Relaxed crystal structures

Sc3Ru2Zn (P4/mmm), relaxed in r2SCAN:
{"group": "P4/mmm", "cell": {"a": 3.243, "c": 9.749}, "sites": [["Sc", "1a", 0, 0, 0], ["Sc", "2g", 0, 0, 0.3168], ["Ru", "2h", 0.5, 0.5, 0.1666], ["Zn", "1d", 0.5, 0.5, 0.5]]}

Sc3Ru2ZnC (P4/mmm), relaxed in r2SCAN:
{"group": "P4/mmm", "cell": {"a": 3.339, "c": 9.945}, "sites": [["Sc", "1a", 0, 0, 0], ["Sc", "2g", 0, 0, 0.3288], ["Ru", "2h", 0.5, 0.5, 0.1926], ["Zn", "1d", 0.5, 0.5, 0.5], ["C", "1c", 0.5, 0.5, 0]]}

Sc36Ru24Zn12C (Fmm2), no spin, relaxed in r2SCAN:
{"group": "Fmm2", "cell": {"a": 12.974, "b": 19.489, "c": 19.62}, "sites": [["C", "4a", 0, 0, 0.1732], ["Sc", "16e", 0.1267, 0.0844, -0.0012], ["Sc", "16e", 0.1249, 0.2503, 0.0002], ["Sc", "16e", 0.1243, 0.4169, 0.0002], ["Sc", "16e", 0.1248, 0.0834, 0.1595], ["Sc", "16e", 0.1251, 0.2499, 0.1577], ["Sc", "16e", 0.1254, 0.4168, 0.1575], ["Sc", "16e", 0.1286, 0.0859, 0.344], ["Sc", "16e", 0.1252, 0.2509, 0.3418], ["Sc", "16e", 0.1238, 0.4167, 0.3417], ["Ru", "4a", 0, 0, 0.0745], ["Ru", "4a", 0, 0, 0.5825], ["Ru", "8d", 0.2499, 0, 0.0817], ["Ru", "8c", 0, 0.1666, 0.0819], ["Ru", "8c", 0, 0.3335, 0.0832], ["Ru", "16e", 0.2502, 0.1667, 0.0828], ["Zn", "4a", 0, 0, 0.2685], ["Zn", "4a", 0, 0, 0.7479], ["Zn", "8d", 0.2559, 0, 0.2511], ["Zn", "8c", 0, 0.1714, 0.2512], ["Zn", "8c", 0, 0.3316, 0.2491], ["Zn", "16e", 0.2497, 0.1659, 0.2496], ["Ru", "4a", 0, 0, 0.4136], ["Ru", "4a", 0, 0, 0.917], ["Ru", "8d", 0.2505, 0, 0.4166], ["Ru", "8c", 0, 0.1673, 0.417], ["Ru", "8c", 0, 0.3333, 0.4166], ["Ru", "16e", 0.2503, 0.1673, 0.4173]]}

Sc3Ru2Zn (P4/mmm), relaxed in revTPSS:
{"group": "P4/mmm", "cell": {"a": 3.228, "c": 9.672}, "sites": [["Sc", "1a", 0, 0, 0], ["Sc", "2g", 0, 0, 0.3184], ["Ru", "2h", 0.5, 0.5, 0.1667], ["Zn", "1d", 0.5, 0.5, 0.5]]}

Sc36Ru24Zn12C (Fmmm), no spin, relaxed in r2SCAN:
{"group": "Fmmm", "cell": {"a": 13.007, "b": 19.512, "c": 19.59}, "sites": [["C", "4a", 0, 0, 0], ["Sc", "16o", 0.1298, 0.0864, 0], ["Sc", "16o", 0.1246, 0.2504, 0], ["Sc", "16o", 0.1244, 0.417, 0], ["Sc", "32p", 0.1291, 0.0864, 0.1609], ["Sc", "32p", 0.1245, 0.2508, 0.158], ["Sc", "32p", 0.1242, 0.4167, 0.1583], ["Ru", "8i", 0, 0, 0.0929], ["Ru", "8i", 0, 0, 0.4169], ["Ru", "16n", 0.2501, 0, 0.0848], ["Ru", "16m", 0, 0.1667, 0.0845], ["Ru", "16m", 0, 0.3334, 0.0828], ["Ru", "32p", 0.2505, 0.1671, 0.0832], ["Zn", "8i", 0, 0, 0.2469], ["Zn", "8d", 0.25, 0, 0.25], ["Zn", "16m", 0, 0.1686, 0.2498], ["Zn", "16k", 0.25, 0.1695, 0.25]]}
